Relaxed structures from a DFT study of the aqueous cleavage of the Si-O bond of Si(OH)2-O in the ring Si(OH)2O(Si(OH)2O) (a cluster model of strained SiO2) by water; 3 further explicit waters

They can include metastable forms and fragments. Learned potentials proposed many of the starting structures.

The reactants' complex (12 H, 10 O and 2 Si atoms, singlet), relaxed in B3LYP-D4 in a continuum of water:
24
pbc="F F F"
O -0.231 -1.007 2.202
Si 0.567 -1.144 0.82
O 1.897 -2.024 1.093
O -0.323 -1.646 -0.512
Si 0.074 -0.265 -1.38
O 1.034 -0.563 -2.647
O -1.138 0.658 -1.886
O 0.886 0.293 -0.011
O 0.097 2.747 1.057
O -2.306 1.936 0.13
O -2.631 0.045 2.098
O 2.999 -2.107 -1.45
H -1.157 -0.606 2.187
H 2.445 -2.165 0.283
H 1.807 -1.136 -2.423
H -1.674 1.147 -1.197
H 0.522 1.94 0.691
H 0.528 3.488 0.606
H -2.979 2.616 -0.023
H -1.503 2.403 0.486
H -3.284 -0.614 1.816
H -2.615 0.722 1.378
H 3.101 -3.004 -1.809
H 3.885 -1.713 -1.51

The products' complex (12 H, 10 O and 2 Si atoms, singlet), relaxed in B3LYP-D4 in a continuum of water:
24
pbc="F F F"
O 1.96 0.502 -1.088
Si 1.9 0.188 0.528
O 3.436 -0.094 1.002
O 0.974 -1.134 0.651
Si -0.438 -1.954 0.701
O -0.952 -2.225 -0.82
O -1.501 -1.148 1.637
O 1.302 1.422 1.4
O -0.343 -0.142 -2.451
O -0.235 -3.447 1.332
O -2.062 1.713 -1.357
O -1.383 1.526 1.233
H 2.445 1.282 -1.398
H 3.634 -0.159 1.949
H -0.769 -1.52 -1.492
H -1.537 -0.16 1.551
H -1.886 2.577 -1.759
H 0.549 0.115 -2.119
H -0.131 -3.532 2.291
H -0.254 -0.264 -3.408
H -1.46 1.084 -1.823
H -1.665 1.671 0.287
H 0.318 1.56 1.379
H -1.902 2.138 1.775

An intermediate (12 H, 10 O and 2 Si atoms, singlet), relaxed in B3LYP-D4 in a continuum of water:
24
pbc="F F F"
O 3.694 -0.097 -0.856
Si 2.167 -0.466 -0.41
O 1.835 -1.788 -1.277
O 1.877 -0.493 1.205
Si 0.669 0.824 1.083
O -0.5 2.219 0.658
O 1.372 1.854 2.17
O 1.066 0.779 -0.569
O -2.124 1.774 -1.268
O -0.635 -0.076 1.625
O -2.339 -0.809 -0.411
O -0.636 -2.76 -1.36
H 4.136 0.641 -0.409
H 0.904 -2.153 -1.279
H -1.008 2.609 1.388
H 2.127 1.47 2.638
H -1.691 1.834 -2.135
H -1.144 2.074 -0.133
H -1.293 -2.099 -1.029
H -1.847 -0.573 0.412
H -0.373 -0.938 1.983
H -3.215 -1.108 -0.123
H -2.302 0.812 -1.123
H -0.738 -3.528 -0.778

An intermediate (12 H, 10 O and 2 Si atoms, singlet), relaxed in B3LYP-D4 in a continuum of water:
24
pbc="F F F"
O -1.638 -1.965 -2.496
Si -1.772 -1.094 -1.125
O -2.939 -1.908 -0.329
O -2.047 0.522 -1.332
Si -0.675 1.15 -0.525
O -1.016 2.791 -0.855
O 0.836 1.201 -1.25
O -0.399 -0.764 -0.317
O 1.495 -1.67 0.909
O 3.061 -0.25 -0.603
O 0.907 -0.096 2.894
O -0.719 1.242 1.154
H -0.973 -1.695 -3.148
H -3.221 -1.582 0.538
H -1.954 3.027 -0.826
H 1.057 2.078 -1.599
H 0.614 -1.354 0.342
H 2.24 -1.196 0.41
H 2.303 0.332 -0.867
H 3.69 0.333 -0.15
H 1.372 -1.16 1.777
H 0.375 -0.495 3.599
H 0.266 0.406 2.328
H -0.861 2.147 1.469
